Relaxed point defects in HfZr4N (C2/c)

Each is one defect in a periodic cell, named by the atoms that it adds and removes. Nearby atoms may have rearranged, and its site needn't be the most stable one. Unless it was free, the lattice is the bulk crystal's, which may come from another functional.

One Hf vacancy (Hf11N12Zr48, net moment 1 μB), relaxed in r2SCAN:
71
Lattice="3.0284 0 -11.8634 8.6426 -8.4818 -5.9165 -8.6426 -8.4818 5.9165" pbc="T T T"
Zr 6.447 -10.884 -13.882
Zr 6.453 -5.245 -13.883
Zr 7.523 -8.072 -12.805
Zr 4.559 -14.652 -12.152
Zr 4.545 -8.98 -12.153
Zr 4.556 -3.325 -12.192
N 6.584 -9.893 -11.849
Zr 5.671 -11.736 -10.915
Zr 5.681 -6.07 -10.921
Hf 2.65 -10.843 -10.38
Hf 2.65 -5.17 -10.38
Zr 6.726 -8.895 -9.824
Zr 3.83 -13.655 -9.158
Zr 3.795 -7.989 -9.189
Zr 3.771 -2.392 -9.217
N 5.832 -12.722 -8.881
N 5.836 -7.056 -8.898
Zr 0.741 -14.652 -8.609
Zr 0.755 -8.98 -8.608
Zr 0.743 -3.325 -8.569
Zr -2.224 -8.072 -7.956
Zr 4.922 -5.22 -7.966
Zr 4.964 -10.875 -7.919
Hf 1.928 -11.781 -7.411
Hf 1.894 -6.141 -7.42
Hf 1.856 -0.506 -7.332
Zr -1.147 -10.884 -6.879
Zr 5.987 -8.011 -6.882
Zr -1.153 -5.245 -6.878
Zr 3.035 -14.626 -6.196
Zr 3.07 -8.979 -6.222
Zr 3.036 -3.321 -6.225
N -2.042 -12.723 -5.942
N 5.167 -9.842 -5.884
N -2.04 -7.058 -5.927
Zr -0.007 -13.624 -5.654
Zr -0.009 -7.999 -5.645
Zr -0.026 -2.344 -5.616
Zr 4.203 -11.705 -4.973
Zr -2.955 -8.886 -5.034
Zr 4.16 -6.062 -4.986
Hf 1.136 -16.49 -4.449
Hf 1.136 -10.831 -4.449
Hf 1.136 -5.172 -4.449
Zr -1.931 -11.705 -3.925
Zr 5.226 -8.886 -3.864
Zr -1.889 -6.062 -3.911
Zr 2.281 -7.999 -3.253
Zr 2.297 -2.344 -3.281
Zr 2.279 -13.624 -3.243
N 4.314 -12.723 -2.956
N -2.896 -9.842 -3.014
N 4.312 -7.058 -2.971
Zr -0.763 -14.626 -2.701
Zr -0.798 -8.979 -2.676
Zr -0.765 -3.321 -2.672
Zr -3.716 -8.011 -2.015
Hf 0.416 -0.506 -1.566
Hf 0.343 -11.781 -1.487
Hf 0.378 -6.141 -1.477
Zr -2.693 -10.875 -0.978
Zr -2.651 -5.22 -0.931
N -3.561 -12.722 -0.017
N -3.565 -7.056 0.001
Zr -1.559 -13.655 0.261
Zr -1.523 -7.989 0.291
Zr -1.499 -2.392 0.319
Zr -4.455 -8.895 0.927
Zr -3.4 -11.736 2.018
Zr -3.409 -6.07 2.023
N -4.312 -9.893 2.951

One Zr vacancy (Hf12N12Zr47, net moment 0.9 μB), relaxed in r2SCAN:
71
Lattice="3.0284 0 -11.8634 8.6426 -8.4818 -5.9165 -8.6426 -8.4818 5.9165" pbc="T T T"
N 7.352 -7.059 -14.821
Zr 6.446 -10.901 -13.91
Zr 6.464 -5.227 -13.887
Zr 7.482 -8.067 -12.791
Zr 4.561 -9.007 -12.15
Zr 4.564 -3.323 -12.153
Zr 4.551 -14.639 -12.136
N 6.589 -9.918 -11.865
Zr 5.689 -11.745 -10.926
Zr 5.703 -6.075 -10.927
Hf 2.632 -16.483 -10.388
Hf 2.663 -10.843 -10.364
Hf 2.66 -5.173 -10.383
Zr 6.744 -8.913 -9.832
Zr 3.803 -13.637 -9.169
Zr 3.801 -7.967 -9.185
Zr 3.786 -2.328 -9.187
N 5.832 -12.709 -8.874
N 5.849 -7.067 -8.885
Zr 0.76 -14.689 -8.59
Zr 0.744 -8.981 -8.61
Zr 0.714 -3.367 -8.642
Zr 4.932 -10.875 -7.965
Zr -2.23 -8.064 -7.98
Zr 4.937 -5.227 -7.958
Hf 1.839 -0.518 -7.472
Hf 1.892 -11.744 -7.389
Hf 1.881 -6.124 -7.415
Zr -1.143 -10.886 -6.883
Zr 5.968 -8.057 -6.855
Zr -1.158 -5.251 -6.893
Zr 3.024 -8.973 -6.224
Zr 3.038 -3.31 -6.229
N -2.025 -12.728 -5.941
N 5.066 -9.89 -5.926
N -2.053 -7.068 -5.924
Zr -0.016 -2.344 -5.669
Zr 0.025 -13.639 -5.636
Zr -0.014 -7.971 -5.641
Zr 4.136 -11.706 -5.031
Zr -2.952 -8.904 -4.992
Zr 4.179 -6.063 -4.993
Hf 1.128 -5.169 -4.456
Hf 1.094 -16.497 -4.416
Hf 1.115 -10.809 -4.432
Zr -1.907 -11.729 -3.91
Zr 5.205 -8.9 -3.891
Zr -1.934 -6.078 -3.88
Zr 2.28 -7.968 -3.254
Zr 2.28 -2.317 -3.26
Zr 2.22 -13.644 -3.2
N 4.27 -12.777 -3.035
N -2.825 -9.885 -2.963
Zr -0.743 -14.646 -2.714
Zr -0.788 -8.975 -2.671
Zr -0.774 -3.344 -2.678
Zr -3.749 -8.029 -2.026
Hf 0.369 -11.779 -1.473
Hf 0.379 -6.126 -1.484
Hf 0.371 -0.493 -1.478
Zr -2.665 -10.884 -0.942
Zr -2.71 -5.26 -0.921
N -3.569 -12.71 -0.004
N -3.451 -7.112 -0.012
Zr -1.539 -13.635 0.316
Zr -1.461 -8.014 0.286
Zr -1.544 -2.337 0.29
Zr -4.469 -8.847 0.931
Zr -3.413 -11.714 2.031
Zr -3.434 -6.117 1.996
N -4.326 -9.875 2.942
